Relaxed structures from a DFT study of Mg on Ga's site at the Ga core of the Lomer edge dislocation in GaAs (F-43m)

They can include metastable forms and reference structures, such as a clean host or a free molecule. Learned potentials proposed many of the starting structures, and made any amorphous part.

The defect in the dipole's cell (As280Ga279Mg, charge -1), relaxed in r2SCAN:
560
Lattice="19.9079 -20.1493 -2.0116 19.9108 20.1493 1.9971 0 0 16.0337" pbc="T T T"
Ga 19.948 -18.004 -0.008
As 22.043 -16.568 -0.009
As 18.071 -16.512 -0.008
Ga 20.438 -12.25 -0.008
Ga 24.428 -12.283 -0.008
Ga 16.542 -12.139 -0.006
Ga 12.629 -11.975 -0.006
As 26.511 -10.887 -0.01
As 18.531 -10.755 -0.008
As 22.451 -10.811 -0.008
As 10.615 -10.67 -0.006
As 14.636 -10.675 -0.007
Ga 8.634 -6.674 0.001
Ga 12.588 -6.663 -0.006
Ga 16.51 -6.58 0.004
Ga 20.367 -6.475 -0.008
Ga 24.377 -6.47 -0.01
Ga 28.468 -6.381 -0.011
Ga 32.581 -6.381 -0.012
As 10.604 -5.35 -0.016
As 6.722 -5.231 0.002
As 14.521 -5.25 0.013
As 18.357 -5.039 -0.008
As 22.32 -5.029 -0.008
As 26.357 -4.977 -0.01
As 34.692 -4.977 -0.012
As 30.524 -4.857 -0.012
Ga 9.406 -1.254 -0.018
Ga 11.844 -1.273 0.017
Ga 5.558 -0.824 -0.004
Ga 15.674 -0.826 -0.012
Ga 1.54 -0.744 -0.002
Ga 19.689 -0.744 -0.009
Ga 23.727 -0.699 -0.009
Ga 37.322 -0.699 -0.014
Ga 27.817 -0.622 -0.011
Ga 33.232 -0.621 -0.013
As 19.553 -19.405 1.997
Ga 18.289 -15.095 1.997
Ga 22.257 -15.145 1.995
As 20.329 -13.676 1.995
As 24.345 -13.739 1.995
As 16.474 -13.518 1.998
Ga 18.535 -9.369 2.001
Ga 22.452 -9.366 1.995
Ga 26.5 -9.397 1.994
Ga 10.615 -9.331 2.001
Ga 14.622 -9.329 1.997
As 8.604 -8.02 2.002
As 12.62 -8.013 1.997
As 16.586 -7.947 2.005
As 20.47 -7.9 1.996
As 24.464 -7.931 1.995
As 28.511 -7.878 1.994
Ga 10.612 -4.033 1.998
Ga 6.849 -3.867 2.002
Ga 14.389 -3.871 2.002
Ga 18.157 -3.627 1.996
Ga 22.128 -3.596 1.995
Ga 26.219 -3.521 1.994
Ga 34.83 -3.521 1.992
Ga 30.524 -3.363 1.993
As 8.79 -2.511 1.998
As 12.442 -2.522 2.024
As 5.123 -2.216 2.002
As 16.11 -2.216 1.996
As 20.047 -2.15 1.996
As 24.058 -2.119 1.995
As 36.991 -2.118 1.991
As 28.222 -2.024 1.994
As 32.827 -2.024 1.992
Ga 8.182 1.904 1.998
Ga 13.06 1.904 1.992
Ga 4.054 2.095 2.002
Ga 17.18 2.096 1.995
Ga 21.191 2.145 1.996
Ga 25.128 2.205 1.995
Ga 35.922 2.206 1.99
Ga 28.792 2.681 1.993
Ga 32.258 2.681 1.992
As 10.618 3.102 1.999
As 6.238 3.465 2.001
As 14.998 3.471 1.998
As 19.099 3.583 1.997
As 23.068 3.636 1.996
As 26.769 3.932 1.994
As 34.281 3.932 1.991
As 30.525 4.278 1.992
Ga 8.6 7.712 2
Ga 12.634 7.714 1.999
Ga 16.719 7.875 2.003
Ga 20.705 7.902 1.997
Ga 24.598 8.01 1.994
Ga 28.512 8.174 1.993
As 10.616 9.24 2.001
As 14.631 9.265 2
As 18.695 9.345 2.001
As 22.611 9.397 1.995
As 26.504 9.473 1.993
Ga 24.642 13.583 1.998
Ga 16.765 13.68 1.999
Ga 20.776 13.677 1.997
As 18.822 15.121 1.998
As 22.786 15.112 1.997
Ga 19.948 -18.004 4.001
As 22.043 -16.568 4
As 18.072 -16.512 4.001
Ga 20.442 -12.256 4
Ga 24.429 -12.284 3.997
Ga 16.541 -12.14 4.002
Ga 12.63 -11.979 4.003
As 26.511 -10.887 3.998
As 18.536 -10.764 4.001
As 22.452 -10.813 3.998
As 10.615 -10.676 4.004
As 14.635 -10.677 4.002
Ga 8.632 -6.678 4.006
Ga 12.595 -6.674 4.003
Ga 16.501 -6.57 4.002
Ga 20.366 -6.476 4
Ga 24.376 -6.47 3.999
Ga 28.467 -6.381 3.998
Ga 32.582 -6.381 3.997
As 10.611 -5.365 4.004
As 6.726 -5.227 4.005
As 14.508 -5.232 4.003
As 18.355 -5.039 4.001
As 22.318 -5.029 4
As 26.356 -4.977 3.998
As 34.693 -4.976 3.997
As 30.524 -4.856 3.997
Ga 9.399 -1.242 4.004
Ga 11.833 -1.241 4.004
Ga 5.556 -0.825 4.007
Ga 15.676 -0.826 4.002
Ga 1.542 -0.743 4.008
Ga 19.689 -0.744 4.001
Ga 23.726 -0.699 4
Ga 37.323 -0.699 3.995
Ga 27.817 -0.621 3.998
Ga 33.232 -0.621 3.996
As 7.749 0.528 4.006
As 13.483 0.529 4.002
As 3.677 0.692 4.008
As 17.553 0.693 4.001
As 21.585 0.743 4
As 25.622 0.816 4
As 35.428 0.818 3.994
As 29.281 1.343 3.998
As 31.769 1.344 3.997
Ga 10.618 4.624 4.004
Ga 6.401 4.905 4.006
Ga 14.835 4.908 4.002
Ga 18.885 5.007 4.001
Ga 22.851 5.053 4
Ga 26.68 5.307 3.998
Ga 34.371 5.306 3.995
Ga 30.525 5.578 3.997
As 8.582 6.209 4.005
As 12.653 6.21 4.004
As 16.798 6.415 4.002
As 20.814 6.476 4
As 24.665 6.63 3.998
As 28.516 6.837 3.997
As 32.535 6.838 3.995
Ga 10.616 10.744 4.005
Ga 14.642 10.754 4.004
Ga 18.694 10.79 4.003
Ga 22.611 10.788 4.002
Ga 26.514 10.815 4
As 16.678 12.22 4.003
As 24.561 12.213 4.001
As 12.63 12.272 4.004
As 20.674 12.255 4.002
Ga 22.985 16.526 4.001
Ga 19.013 16.554 4.002
As 21.094 18.001 4.001
As 19.552 -19.406 6.005
Ga 18.288 -15.095 6.005
Ga 22.255 -15.144 6.005
As 20.327 -13.675 6.005
As 24.341 -13.735 6.001
As 16.474 -13.518 6.007
Ga 18.536 -9.369 6.003
Ga 22.453 -9.368 6.003
Ga 26.499 -9.398 6.002
Ga 10.615 -9.331 6.007
Ga 14.622 -9.33 6.007
As 8.604 -8.021 6.009
As 12.62 -8.014 6.01
As 16.586 -7.947 6
As 20.471 -7.901 6.005
As 24.464 -7.931 6.003
As 28.511 -7.879 6.002
Ga 10.613 -4.033 6.01
Ga 6.849 -3.867 6.009
Ga 14.389 -3.87 6.005
Ga 18.157 -3.627 6.006
Ga 22.128 -3.596 6.004
Ga 26.219 -3.521 6.003
Ga 34.83 -3.521 6.001
Ga 30.524 -3.363 6.002
As 8.79 -2.511 6.01
As 12.442 -2.522 5.985
As 5.123 -2.216 6.012
As 16.11 -2.216 6.008
As 20.047 -2.15 6.005
As 24.058 -2.119 6.004
As 36.991 -2.118 5.999
As 28.222 -2.024 6.003
As 32.827 -2.024 6.001
Ga 8.182 1.904 6.014
Ga 13.06 1.904 6.012
Ga 4.054 2.095 6.013
Ga 17.18 2.096 6.007
Ga 21.192 2.145 6.005
Ga 25.129 2.206 6.004
Ga 35.922 2.206 5.999
Ga 28.792 2.682 6.002
Ga 32.258 2.682 6.001
As 10.618 3.102 6.01
As 6.238 3.466 6.011
As 14.998 3.471 6.007
As 19.099 3.583 6.005
As 23.068 3.637 6.005
As 26.769 3.933 6.003
As 34.281 3.933 6
As 30.525 4.278 6.001
Ga 8.6 7.712 6.01
Ga 12.633 7.713 6.009
Ga 16.718 7.874 6.001
Ga 20.703 7.899 6.005
Ga 24.596 8.007 6.003
Ga 28.51 8.171 6.002
As 10.616 9.24 6.008
As 14.631 9.264 6.007
As 18.694 9.343 6.003
As 22.609 9.393 6.004
As 26.502 9.468 6.003
Ga 24.645 13.584 6.004
Ga 16.765 13.68 6.008
Ga 20.777 13.677 6.007
As 18.823 15.122 6.006
As 22.788 15.113 6.005
Ga 19.943 -18.005 8.01
As 22.036 -16.567 8.008
As 18.068 -16.511 8.009
Ga 20.438 -12.251 8.01
Ga 24.428 -12.285 8.007
Ga 16.542 -12.139 8.011
Ga 12.629 -11.975 8.013
As 26.51 -10.887 8.007
As 18.532 -10.756 8.012
As 22.451 -10.813 8.008
As 10.615 -10.67 8.015
As 14.636 -10.676 8.012
Ga 8.634 -6.674 8.01
Ga 12.588 -6.664 8.012
Ga 16.51 -6.58 8.001
Ga 20.367 -6.476 8.008
Ga 24.377 -6.47 8.007
Ga 28.468 -6.381 8.006
Ga 32.581 -6.382 8.005
As 10.604 -5.351 8.024
As 6.722 -5.231 8.009
As 14.521 -5.25 7.994
As 18.357 -5.039 8.01
As 22.32 -5.029 8.008
As 26.357 -4.977 8.007
As 34.692 -4.977 8.005
As 30.524 -4.857 8.006
Ga 9.407 -1.253 8.026
Ga 11.845 -1.273 7.992
Ga 5.558 -0.824 8.017
Ga 15.675 -0.826 8.016
Ga 1.54 -0.743 8.017
Ga 19.689 -0.744 8.011
Ga 23.727 -0.699 8.008
Ga 37.322 -0.699 8.004
Ga 27.817 -0.621 8.007
Ga 33.232 -0.621 8.005
As 7.755 0.52 8.014
As 13.479 0.519 8.01
As 3.676 0.691 8.017
As 17.555 0.692 8.01
As 21.586 0.743 8.008
As 25.622 0.817 8.008
As 35.428 0.818 8.003
As 29.281 1.343 8.006
As 31.769 1.344 8.005
Ga 10.616 4.617 8.023
Ga 6.396 4.913 8.013
Ga 14.848 4.93 8.001
Ga 18.888 5.008 8.01
Ga 22.853 5.054 8.009
Ga 26.68 5.307 8.007
Ga 34.37 5.307 8.005
Ga 30.525 5.579 8.006
As 8.582 6.208 8.014
As 12.652 6.21 8.011
As 16.809 6.427 8.003
As 20.816 6.477 8.01
As 24.666 6.631 8.008
As 28.516 6.838 8.008
As 32.535 6.838 8.006
Ga 10.617 10.742 8.014
Ga 14.643 10.752 8.011
Ga 18.69 10.784 8.01
Ga 22.611 10.787 8.007
Ga 26.514 10.815 8.007
As 16.677 12.219 8.011
As 24.56 12.213 8.006
As 12.63 12.271 8.012
As 20.672 12.251 8.009
Ga 22.986 16.526 8.01
Ga 19.013 16.554 8.011
As 21.094 18.001 8.009
As 19.534 -19.404 10.014
Ga 18.288 -15.095 10.014
Ga 22.254 -15.144 10.013
As 20.326 -13.674 10.014
As 24.342 -13.737 10.012
As 16.473 -13.517 10.016
Ga 18.528 -9.36 10.016
Ga 22.451 -9.366 10.012
Ga 26.499 -9.397 10.011
Ga 10.616 -9.322 10.018
Ga 14.622 -9.325 10.015
As 8.607 -8.008 10.021
As 12.622 -8.006 10.018
As 16.579 -7.933 10.017
As 20.47 -7.899 10.014
As 24.463 -7.931 10.011
As 28.511 -7.879 10.01
Ga 10.62 -3.989 10.023
Ga 6.859 -3.861 10.006
Ga 14.382 -3.879 9.981
Ga 18.156 -3.621 10.014
Ga 22.129 -3.596 10.012
Ga 26.22 -3.521 10.011
Ga 34.828 -3.521 10.008
Ga 30.524 -3.361 10.009
As 8.779 -2.486 10.044
As 12.47 -2.525 9.962
As 5.118 -2.221 10.016
As 16.108 -2.221 10.015
As 20.052 -2.151 10.014
As 24.06 -2.119 10.012
As 36.987 -2.119 10.007
As 28.222 -2.024 10.011
As 32.825 -2.024 10.009
Ga 8.153 1.902 10.023
Ga 13.099 1.92 10.013
Ga 4.044 2.094 10.022
Ga 17.185 2.097 10.016
Ga 21.196 2.144 10.014
Ga 25.131 2.206 10.013
Ga 35.92 2.206 10.008
Ga 28.791 2.682 10.011
Ga 32.258 2.681 10.01
As 10.618 3.089 10.024
As 6.223 3.474 10.013
As 15.017 3.496 9.992
As 19.104 3.583 10.014
As 23.071 3.637 10.013
As 26.77 3.933 10.011
As 34.279 3.933 10.009
As 30.525 4.278 10.011
Ga 8.598 7.711 10.019
Ga 12.636 7.71 10.017
Ga 16.715 7.867 10.015
Ga 20.705 7.9 10.014
Ga 24.598 8.01 10.013
Ga 28.512 8.174 10.012
As 10.617 9.238 10.018
As 14.631 9.263 10.016
As 18.692 9.34 10.015
As 22.611 9.397 10.013
As 26.504 9.473 10.014
Ga 24.642 13.583 10.009
Ga 16.765 13.679 10.015
Ga 20.775 13.675 10.013
As 18.822 15.121 10.014
As 22.785 15.112 10.012
Ga 19.943 -18.004 12.018
As 22.035 -16.566 12.018
As 18.068 -16.511 12.018
Ga 20.438 -12.251 12.018
Ga 24.428 -12.285 12.016
Ga 16.541 -12.138 12.019
Ga 12.629 -11.974 12.02
As 26.51 -10.887 12.015
As 18.531 -10.756 12.019
As 22.451 -10.812 12.016
As 10.615 -10.669 12.021
As 14.636 -10.673 12.019
Ga 8.64 -6.655 12.022
Ga 12.598 -6.654 12.02
Ga 16.487 -6.555 12.019
Ga 20.363 -6.473 12.017
Ga 24.376 -6.469 12.015
Ga 28.468 -6.381 12.014
Ga 32.582 -6.381 12.013
As 10.618 -5.339 12.021
As 6.729 -5.212 12.022
As 14.504 -5.207 12.02
As 18.354 -5.037 12.018
As 22.318 -5.028 12.017
As 26.357 -4.977 12.015
As 34.692 -4.977 12.013
As 30.525 -4.856 12.014
Mg 11.911 -1.162 12.022
Ga 9.374 -1.109 12.02
Ga 5.503 -0.827 12.024
Ga 15.698 -0.813 12.019
Ga 1.517 -0.742 12.025
Ga 19.707 -0.74 12.018
Ga 23.734 -0.699 12.016
Ga 37.313 -0.699 12.012
Ga 27.818 -0.621 12.015
Ga 33.229 -0.621 12.013
As 7.626 0.555 12.023
As 13.629 0.643 12.019
As 3.636 0.693 12.025
As 17.585 0.69 12.018
As 21.602 0.744 12.017
As 25.628 0.817 12.017
As 35.422 0.818 12.011
As 29.28 1.344 12.015
As 31.767 1.343 12.014
Ga 10.617 4.617 12.021
Ga 6.396 4.907 12.023
Ga 14.838 4.905 12.02
Ga 18.887 5.007 12.018
Ga 22.852 5.053 12.018
Ga 26.68 5.307 12.016
Ga 34.37 5.307 12.013
Ga 30.525 5.579 12.014
As 8.58 6.207 12.022
As 12.653 6.207 12.021
As 16.799 6.414 12.019
As 20.815 6.477 12.018
As 24.666 6.631 12.017
As 28.516 6.839 12.016
As 32.534 6.839 12.014
Ga 10.617 10.742 12.021
Ga 14.644 10.752 12.02
Ga 18.692 10.785 12.019
Ga 22.615 10.792 12.017
Ga 26.519 10.823 12.017
As 16.678 12.22 12.02
As 24.564 12.219 12.017
As 12.63 12.271 12.021
As 20.673 12.253 12.018
Ga 22.983 16.526 12.016
Ga 19.01 16.553 12.018
As 21.088 17.999 12.018
As 19.552 -19.406 14.022
Ga 18.288 -15.094 14.022
Ga 22.254 -15.143 14.021
As 20.326 -13.674 14.022
As 24.34 -13.734 14.023
As 16.473 -13.517 14.023
Ga 18.528 -9.36 14.021
Ga 22.452 -9.366 14.02
Ga 26.499 -9.397 14.019
Ga 10.616 -9.322 14.024
Ga 14.622 -9.325 14.024
As 8.607 -8.008 14.023
As 12.622 -8.006 14.022
As 16.579 -7.932 14.021
As 20.47 -7.899 14.021
As 24.463 -7.93 14.02
As 28.511 -7.878 14.018
Ga 10.62 -3.989 14.019
Ga 6.859 -3.861 14.039
Ga 18.155 -3.621 14.021
Ga 22.129 -3.596 14.021
Ga 26.22 -3.521 14.019
Ga 34.828 -3.521 14.018
Ga 30.524 -3.361 14.018
As 8.778 -2.486 13.996
As 5.118 -2.221 14.031
As 16.108 -2.221 14.021
As 20.052 -2.151 14.022
As 24.06 -2.119 14.021
As 36.987 -2.119 14.016
As 28.222 -2.024 14.019
As 32.825 -2.025 14.017
Ga 8.152 1.903 14.022
Ga 13.098 1.92 14.026
Ga 4.043 2.095 14.028
Ga 17.186 2.097 14.02
Ga 21.196 2.145 14.021
Ga 25.131 2.206 14.021
Ga 35.92 2.206 14.015
Ga 28.791 2.682 14.019
Ga 32.258 2.681 14.017
As 10.618 3.09 14.02
As 6.223 3.475 14.034
As 15.017 3.496 14.047
As 19.104 3.584 14.024
As 23.071 3.637 14.022
As 26.77 3.934 14.02
As 34.279 3.933 14.017
As 30.525 4.278 14.018
Ga 8.598 7.711 14.025
Ga 12.636 7.711 14.024
Ga 16.715 7.868 14.023
Ga 20.705 7.901 14.022
Ga 24.599 8.01 14.02
Ga 28.512 8.175 14.019
As 10.617 9.238 14.025
As 14.631 9.263 14.024
As 18.692 9.34 14.023
As 22.611 9.397 14.021
As 26.504 9.474 14.02
Ga 24.653 13.592 14.02
Ga 16.766 13.68 14.024
Ga 20.778 13.678 14.022
As 18.823 15.122 14.023
As 22.788 15.113 14.022
Ga 14.382 -3.88 14.06
As 12.47 -2.526 14.081
As 7.755 0.52 16.031
As 13.479 0.519 16.028
As 3.676 0.691 16.033
As 17.554 0.692 16.025
As 21.586 0.743 16.026
As 25.622 0.816 16.025
As 35.428 0.817 16.02
As 29.281 1.343 16.023
As 31.769 1.343 16.022
Ga 10.616 4.617 16.02
Ga 6.396 4.913 16.034
Ga 14.848 4.93 16.038
Ga 18.889 5.009 16.027
Ga 22.853 5.054 16.026
Ga 26.681 5.308 16.024
Ga 34.37 5.307 16.021
Ga 30.526 5.579 16.022
As 8.581 6.209 16.03
As 12.653 6.21 16.03
As 16.809 6.427 16.036
As 20.817 6.478 16.027
As 24.666 6.632 16.024
As 28.516 6.839 16.023
As 32.534 6.839 16.021
Ga 10.617 10.742 16.029
Ga 14.643 10.753 16.029
Ga 18.691 10.785 16.027
Ga 22.615 10.792 16.025
Ga 26.519 10.823 16.023
As 16.678 12.22 16.028
As 24.564 12.219 16.023
As 12.63 12.271 16.029
As 20.673 12.253 16.026
Ga 22.983 16.526 16.027
Ga 19.01 16.554 16.028
As 21.088 17.999 16.026
